Relaxed structures: Imma SiB3(010) on I-42d CuInSe2(101)

2 cells of SiB3(010) on 3 of CuInSe2(101), with [101] along [1-3-1]; the film is strained by +4.6% and +3.9% in the plane and −1.5% along its normal. The learned potential PET-MAD placed the film on the substrate, for up to three pairs of terminations. DFT then relaxed up to 6 Å on each side of the interface, with the rest of the substrate held and the rest of the film rigid, and the same atoms of each slab alone.

The interface (B192Cu30In30Se60Si64), relaxed in r2SCAN+rVV10:
376
Lattice="8.6791 6.4874 0 -8.6791 6.4874 0 0 0 64" pbc="T T F"
Se -4.401 5.8 6.992
Se 1.385 5.8 6.992
Se 7.171 5.8 6.992
Se -1.185 3.359 8.16
Se -4.078 9.846 8.16
Se 1.708 9.846 8.16
In -5.349 7.661 8.368
In 0.437 7.661 8.368
In 6.223 7.661 8.368
In -2.87 5.156 8.934
In 2.916 5.156 8.934
In 0.023 11.643 8.934
Se -7.359 7.267 9.895
Se -1.573 7.267 9.895
Se 4.214 7.267 9.895
Cu -0.144 2.715 10.217
Cu -3.037 9.202 10.217
Cu 2.749 9.202 10.217
Se -4.494 4.567 10.93
Se 1.292 4.567 10.93
Se -1.601 11.055 10.93
Cu -5.768 6.517 11.559
Cu 0.018 6.517 11.559
Cu 5.804 6.517 11.559
Se -1.458 1.921 12.086
Se -4.351 8.408 12.086
Se 1.434 8.408 12.086
In -2.893 3.944 12.881
In 2.893 3.944 12.881
In 0 10.431 12.881
Se -7.058 5.888 13.528
Se -1.272 5.888 13.528
Se 4.514 5.888 13.528
In 0 1.345 14.175
In -2.893 7.833 14.175
In 2.893 7.833 14.175
Se -4.34 3.368 14.979
Se 1.446 3.368 14.979
Se -1.446 9.855 14.979
Cu -5.786 5.234 15.47
Cu 0 5.234 15.47
Cu 5.786 5.234 15.47
Se -4.514 7.178 16.117
Se 1.272 7.178 16.117
Se 7.058 7.178 16.117
Cu -2.893 2.635 16.765
Cu 2.893 2.635 16.765
Cu 0 9.123 16.765
Se -1.447 4.502 17.256
Se 4.34 4.502 17.256
Se 1.446 10.989 17.256
In 0 0.037 18.06
In -2.893 6.524 18.06
In 2.893 6.524 18.06
Se 1.621 1.981 18.707
Se -1.272 8.469 18.707
Se 4.514 8.469 18.707
In 0 3.926 19.354
In -2.893 10.413 19.354
In 2.893 10.413 19.354
Se -4.34 5.948 20.158
Se 1.447 5.948 20.158
Se 7.233 5.948 20.158
Cu -5.786 7.814 20.649
Cu 0 7.814 20.649
Cu 5.786 7.814 20.649
Se -1.621 3.271 21.296
Se 4.165 3.271 21.296
Se 1.272 9.759 21.296
Cu -2.893 5.216 21.944
Cu 2.893 5.216 21.944
Cu 0 11.703 21.944
Se -7.233 7.082 22.435
Se -1.446 7.082 22.435
Se 4.339 7.082 22.435
In 0 2.617 23.238
In -2.893 9.104 23.238
In 2.893 9.104 23.238
Se -4.165 4.561 23.886
Se 1.621 4.561 23.886
Se -1.272 11.049 23.886
In -5.786 6.506 24.533
In 0 6.506 24.533
In 5.786 6.506 24.533
Se -1.446 2.041 25.337
Se -4.339 8.528 25.337
Se 1.447 8.528 25.337
Cu -2.893 3.907 25.828
Cu 2.893 3.907 25.828
Cu 0 10.395 25.828
Se -7.407 5.852 26.475
Se -1.621 5.852 26.475
Se 4.165 5.851 26.475
Cu 0.073 1.377 27.078
Cu -2.776 7.891 27.081
Cu 2.88 7.772 27.158
Se 1.503 3.21 27.628
Se 4.429 9.59 27.564
Se -1.378 9.703 27.756
In -5.739 5.079 28.348
In 0.161 5.298 28.297
In 5.74 5.144 28.444
Se -4.207 7.098 28.858
Se 1.217 7.551 28.905
Se 7.478 7.076 29.013
In -2.534 2.736 29.524
In 2.319 1.985 30.005
Cu 3.008 6.68 30.037
Se 3.895 4.543 30.365
In -0.576 9.2 30.429
Se -1.218 4.781 30.515
Se 1.491 11.02 30.505
Cu -8.318 6.566 30.69
Cu -3.217 6.188 30.816
Se 4.165 8.61 31.093
Cu -2.611 9.403 32.011
Cu 2.882 10.455 32.315
Se 0.459 1.316 32.648
Cu 0.311 4.726 32.578
Si 4.629 4.806 32.618
Se 0.509 7.357 32.593
Si -3.951 7.522 32.585
Si -3.633 5.039 32.831
Si 4.668 7.174 32.83
Si -6.085 7.612 33.723
Si -1.836 10.796 33.664
Si -1.605 4.326 33.821
Si 2.56 7.521 33.823
B -5.126 4.414 34.245
B 3.379 4.393 34.173
B -2.658 7.503 34.225
B -0.785 7.52 34.247
B 6.049 7.577 34.214
B -0.804 1.085 34.25
B 1.547 4.382 34.27
B 1.815 10.877 34.313
B -1.73 2.535 34.737
B 2.544 2.91 34.697
B 6.961 6.113 34.743
B -1.729 9 34.668
B 2.627 9.373 34.693
B -6.086 5.861 34.808
B -1.708 6.098 34.836
B 2.5 5.802 34.851
B -0.247 2.096 35.647
B 1.063 3.314 35.639
B 4.073 3.339 35.565
B 4.064 5.342 35.633
B 5.431 6.556 35.633
B -3.247 8.598 35.573
B -0.234 8.6 35.593
B 5.45 8.596 35.614
B 1.088 9.824 35.569
B 4.121 9.794 35.61
B 1.079 11.846 35.647
B 1.05 5.34 35.731
B -4.556 5.391 35.688
B -3.226 6.581 35.689
B -0.233 6.579 35.712
B 8.439 6.563 35.66
B -1.746 2.542 36.529
B 2.588 2.877 36.497
B -1.743 9.061 36.478
B 2.597 9.362 36.501
B 2.58 5.742 36.62
B -6.095 5.769 36.598
B 6.932 6.141 36.567
B -1.738 6.181 36.624
B -5.14 4.306 37.023
B 3.547 4.301 37.026
B -2.689 7.639 37.041
B 5.979 7.591 37.036
B 1.638 10.794 37.028
B -0.804 1.1 37.054
B 1.642 4.293 37.069
B -0.797 7.639 37.053
Si -1.74 4.352 37.542
Si -6.09 7.577 37.533
Si 2.592 7.559 37.536
Si -1.762 10.837 37.523
Si 0.262 1.561 38.738
Si -4.099 3.867 38.736
Si 0.581 3.865 38.737
Si 4.58 3.866 38.736
Si -3.74 8.046 38.734
Si 0.262 8.048 38.738
Si 4.939 8.046 38.734
Si 0.581 10.353 38.737
Si -1.749 4.352 39.929
Si -6.09 7.562 39.931
Si 2.589 7.562 39.931
Si -1.749 10.84 39.929
B -0.801 1.139 40.422
B -5.153 4.303 40.42
B 1.645 4.291 40.422
B 3.526 4.303 40.42
B -2.681 7.614 40.417
B -0.801 7.626 40.422
B 5.998 7.614 40.417
B 1.646 10.778 40.422
B -6.1 5.757 40.868
B 2.579 5.757 40.868
B -1.735 6.161 40.865
B 6.944 6.161 40.865
B -1.753 2.565 40.975
B 2.596 2.864 40.974
B -1.753 9.053 40.975
B 2.596 9.352 40.974
B 1.083 5.347 41.792
B -4.582 5.352 41.784
B 4.097 5.352 41.784
B -3.25 6.56 41.783
B -0.24 6.565 41.792
B 5.429 6.56 41.783
B 8.439 6.565 41.792
B 1.084 11.835 41.792
B -0.244 2.109 41.867
B 1.09 3.316 41.866
B 4.101 3.322 41.859
B -3.258 8.59 41.857
B -0.244 8.597 41.867
B 5.421 8.59 41.857
B 1.091 9.804 41.866
B 4.101 9.81 41.859
B -6.093 5.808 42.676
B 2.586 5.808 42.676
B -1.742 6.107 42.675
B 6.937 6.107 42.675
B -1.764 2.512 42.782
B 2.608 2.917 42.783
B -1.764 8.999 42.782
B 2.608 9.404 42.783
B -0.817 1.06 43.232
B -5.139 4.382 43.23
B 1.661 4.368 43.231
B 3.54 4.382 43.23
B -2.696 7.531 43.228
B -0.818 7.548 43.232
B 5.983 7.531 43.228
B 1.662 10.855 43.231
Si -1.748 4.319 43.719
Si -6.087 7.597 43.717
Si 2.591 7.597 43.717
Si -1.748 10.807 43.719
Si 0.241 0.623 44.914
Si -4.077 4.804 44.916
Si 0.599 4.802 44.912
Si 4.602 4.804 44.916
Si -3.758 7.109 44.915
Si 0.241 7.11 44.914
Si 4.921 7.109 44.915
Si 0.599 11.289 44.912
Si -1.75 4.318 46.108
Si -6.088 7.596 46.106
Si 2.591 7.596 46.106
Si -1.751 10.806 46.108
B -0.814 1.06 46.597
B -5.14 4.383 46.599
B 1.659 4.37 46.595
B 3.539 4.383 46.599
B -2.694 7.535 46.6
B -0.814 7.547 46.597
B 5.985 7.535 46.6
B 1.659 10.858 46.595
B -1.761 2.513 47.046
B 2.604 2.918 47.043
B -1.761 9 47.046
B 2.604 9.405 47.043
B -6.093 5.809 47.153
B 2.586 5.809 47.153
B -1.744 6.108 47.152
B 6.935 6.108 47.152
B -0.242 2.109 47.962
B 1.089 3.316 47.961
B 4.1 3.321 47.97
B 1.082 5.346 48.035
B -4.583 5.353 48.044
B 4.096 5.353 48.044
B -3.249 6.56 48.044
B -0.238 6.566 48.037
B 5.43 6.56 48.044
B 8.441 6.566 48.037
B -3.256 8.591 47.97
B -0.242 8.596 47.962
B 5.423 8.591 47.97
B 1.089 9.804 47.961
B 4.1 9.809 47.97
B 1.082 11.834 48.035
B -1.753 2.564 48.854
B 2.597 2.864 48.853
B -1.753 9.052 48.854
B 2.597 9.351 48.853
B -6.104 5.756 48.96
B 2.575 5.756 48.96
B -1.731 6.161 48.96
B 6.948 6.161 48.96
B -0.799 1.139 49.408
B -5.157 4.304 49.41
B 1.644 4.287 49.406
B 3.522 4.304 49.41
B -2.678 7.612 49.409
B -0.799 7.626 49.408
B 6.001 7.612 49.409
B 1.644 10.775 49.406
Si -1.748 4.353 49.895
Si -6.087 7.563 49.897
Si 2.592 7.563 49.897
Si -1.748 10.84 49.895
Si 0.262 1.561 51.094
Si -4.099 3.867 51.092
Si 0.581 3.865 51.093
Si 4.58 3.866 51.092
Si -3.74 8.046 51.09
Si 0.262 8.048 51.094
Si 4.939 8.046 51.09
Si 0.581 10.353 51.093
Si -1.749 4.356 52.269
Si -6.088 7.555 52.27
Si 2.591 7.555 52.27
Si -1.749 10.844 52.269
B -0.82 1.141 52.785
B -5.144 4.284 52.774
B 1.661 4.286 52.785
B 3.535 4.284 52.774
B -2.694 7.628 52.77
B -0.82 7.629 52.785
B 5.985 7.628 52.77
B 1.662 10.773 52.785
B -6.076 5.752 53.212
B 2.603 5.752 53.212
B -1.763 6.162 53.211
B 6.916 6.162 53.211
B -1.761 2.58 53.314
B 2.6 2.847 53.316
B -1.761 9.068 53.314
B 2.6 9.335 53.316
B -4.562 5.344 54.139
B 4.117 5.343 54.139
B 1.09 5.356 54.126
B -3.276 6.57 54.139
B -0.251 6.555 54.125
B 5.403 6.57 54.139
B 8.428 6.555 54.125
B 1.09 11.843 54.126
B -0.252 2.129 54.209
B 1.091 3.301 54.21
B 4.11 3.309 54.217
B -3.272 8.598 54.212
B -0.252 8.617 54.209
B 5.407 8.598 54.212
B 1.09 9.788 54.21
B 4.11 9.797 54.217
B -6.058 5.807 55.02
B 2.621 5.807 55.02
B -1.782 6.104 55.021
B 6.897 6.104 55.021
B -1.76 2.548 55.125
B 2.596 2.878 55.127
B -1.76 9.035 55.125
B 2.596 9.366 55.127
B -5.266 4.358 55.42
B 3.413 4.358 55.42
B -2.571 7.554 55.417
B 6.108 7.554 55.417
B -0.866 1.073 55.603
B 1.702 4.353 55.606
B -0.866 7.561 55.603
B 1.702 10.84 55.606
Si -1.562 4.336 56.02
Si -6.295 7.574 56.016
Si 2.384 7.574 56.016
Si -1.562 10.824 56.02
Si 0.445 0.616 57.073
Si 0.381 4.809 57.07
Si 0.445 7.103 57.073
Si 0.381 11.296 57.07
